Relaxed structures: Fm-3m ScSe(100) on Fm-3m Rb2Se(110)

6 cells of ScSe(100) on 2 of Rb2Se(110), with [011] along [001]; the film is strained by +3.6% and −2.3% in the plane and +0.1% along its normal. The learned potential PET-MAD placed the film on the substrate, for up to three pairs of terminations. DFT then relaxed up to 6 Å on each side of the interface, with the rest of the substrate held and the rest of the film rigid, and the same atoms of each slab alone.

The interface (28 Rb, 30 Sc and 44 Se atoms), relaxed in r2SCAN+rVV10:
102
Lattice="0 7.9927 0 -11.3034 0 0 0 0 44.8" pbc="T T F"
Rb -8.485 1.882 6.841
Rb -2.833 1.882 6.841
Rb -8.483 6.105 6.84
Rb -2.832 6.105 6.84
Se -5.664 7.99 7.048
Se -0.012 7.99 7.048
Se -8.485 3.995 9.597
Se -2.834 3.995 9.597
Rb -5.654 2.016 9.746
Rb -0.003 2.016 9.746
Rb -5.657 5.972 9.751
Rb -0.005 5.972 9.751
Se -5.652 0 12.527
Se 0 0 12.527
Rb -8.477 1.998 12.527
Rb -2.826 1.998 12.527
Rb -8.477 5.994 12.527
Rb -2.826 5.994 12.527
Rb -5.652 1.998 15.352
Rb 0 1.998 15.352
Se -8.477 3.996 15.352
Se -2.826 3.996 15.352
Rb -5.652 5.994 15.352
Rb 0 5.994 15.352
Se -5.652 0 18.178
Se 0 0 18.178
Rb -8.477 1.998 18.178
Rb -2.826 1.998 18.178
Rb -8.477 5.994 18.178
Rb -2.826 5.994 18.178
Se -8.471 3.997 20.867
Rb -11.301 2.001 21.029
Rb -5.641 2.001 21.029
Rb -11.301 5.993 21.03
Rb -5.642 5.993 21.029
Se -2.82 3.997 21.054
Rb -8.463 2.059 23.619
Rb -8.463 5.939 23.618
Se -11.07 0.002 23.921
Se -5.855 0.002 23.922
Rb -2.812 1.937 23.877
Rb -2.813 6.061 23.876
Sc -10.554 0.004 26.63
Sc -6.363 0.003 26.631
Se -8.457 1.989 26.842
Se -8.457 6.011 26.841
Se -4.631 2.043 26.862
Se -0.979 2.044 26.861
Se -4.631 5.957 26.861
Se -0.979 5.956 26.861
Sc -10.379 4 27.199
Sc -6.534 4 27.199
Sc -2.804 0.003 27.292
Sc -2.805 4 27.294
Se -10.341 0.003 29.595
Se -6.57 0.003 29.595
Sc -8.455 2.029 29.595
Sc -4.709 2.031 29.632
Sc -0.9 2.03 29.632
Sc -8.455 5.969 29.594
Sc -4.71 5.967 29.632
Sc -0.9 5.967 29.632
Se -2.804 0.003 29.81
Se -10.334 3.999 29.771
Se -6.577 3.999 29.771
Se -2.804 3.999 29.823
Sc -10.34 0.006 32.417
Sc -6.572 0.006 32.417
Sc -2.804 0.006 32.417
Se -8.456 2.004 32.417
Se -4.688 2.004 32.417
Se -0.92 2.004 32.417
Sc -10.34 4.002 32.417
Sc -6.572 4.002 32.417
Sc -2.804 4.002 32.417
Se -8.456 6 32.417
Se -4.688 6 32.417
Se -0.92 6 32.417
Se -10.342 3.991 35.064
Se -6.574 3.991 35.064
Se -2.806 3.991 35.064
Se -10.342 7.987 35.064
Se -6.574 7.987 35.064
Se -2.806 7.987 35.064
Sc -8.456 1.992 35.199
Sc -4.688 1.992 35.199
Sc -0.921 1.992 35.199
Sc -8.456 5.988 35.199
Sc -4.688 5.988 35.199
Sc -0.921 5.988 35.199
Sc -10.341 3.991 37.629
Sc -6.573 3.991 37.629
Sc -2.806 3.991 37.629
Sc -10.341 7.987 37.629
Sc -6.573 7.987 37.629
Sc -2.806 7.987 37.629
Se -8.457 1.992 37.973
Se -4.689 1.992 37.973
Se -0.921 1.992 37.973
Se -8.457 5.988 37.973
Se -4.689 5.988 37.973
Se -0.921 5.988 37.973

The strained slab of Fm-3m ScSe(100) alone (30 Sc and 30 Se atoms), relaxed in r2SCAN+rVV10:
60
Lattice="0 7.9927 0 -11.3034 0 0 0 0 25.6" pbc="T T F"
Se -8.452 2.004 7.138
Se -4.684 2.004 7.138
Se -0.916 2.004 7.138
Se -8.452 6 7.138
Se -4.684 6 7.138
Se -0.916 6 7.138
Sc -10.336 0.006 7.594
Sc -6.568 0.006 7.594
Sc -2.8 0.006 7.594
Sc -10.336 4.002 7.594
Sc -6.568 4.002 7.594
Sc -2.8 4.002 7.594
Sc -8.452 2.005 9.932
Sc -4.684 2.005 9.932
Sc -0.916 2.005 9.932
Sc -8.452 6.001 9.932
Sc -4.684 6.001 9.932
Sc -0.916 6.001 9.932
Se -10.336 0.007 10.163
Se -6.568 0.007 10.163
Se -2.8 0.007 10.163
Se -10.336 4.003 10.163
Se -6.568 4.003 10.163
Se -2.8 4.003 10.163
Sc -10.336 0.012 12.804
Sc -6.568 0.012 12.804
Sc -2.8 0.012 12.804
Se -8.452 2.01 12.804
Se -4.684 2.01 12.804
Se -0.916 2.01 12.804
Sc -10.336 4.009 12.804
Sc -6.568 4.009 12.804
Sc -2.8 4.009 12.804
Se -8.452 6.007 12.804
Se -4.684 6.007 12.804
Se -0.916 6.007 12.804
Se -10.338 0.001 15.452
Se -6.57 0.001 15.452
Se -2.802 0.001 15.452
Se -10.338 3.997 15.452
Se -6.57 3.997 15.452
Se -2.802 3.997 15.452
Sc -8.452 1.999 15.586
Sc -4.684 1.999 15.586
Sc -0.916 1.999 15.586
Sc -8.452 5.995 15.586
Sc -4.684 5.995 15.586
Sc -0.916 5.995 15.586
Sc -10.337 0.001 18.016
Sc -6.569 0.001 18.016
Sc -2.801 0.001 18.016
Sc -10.337 3.998 18.016
Sc -6.569 3.998 18.016
Sc -2.801 3.998 18.016
Se -8.453 1.999 18.36
Se -4.685 1.999 18.36
Se -0.917 1.999 18.36
Se -8.453 5.995 18.36
Se -4.685 5.995 18.36
Se -0.917 5.995 18.36
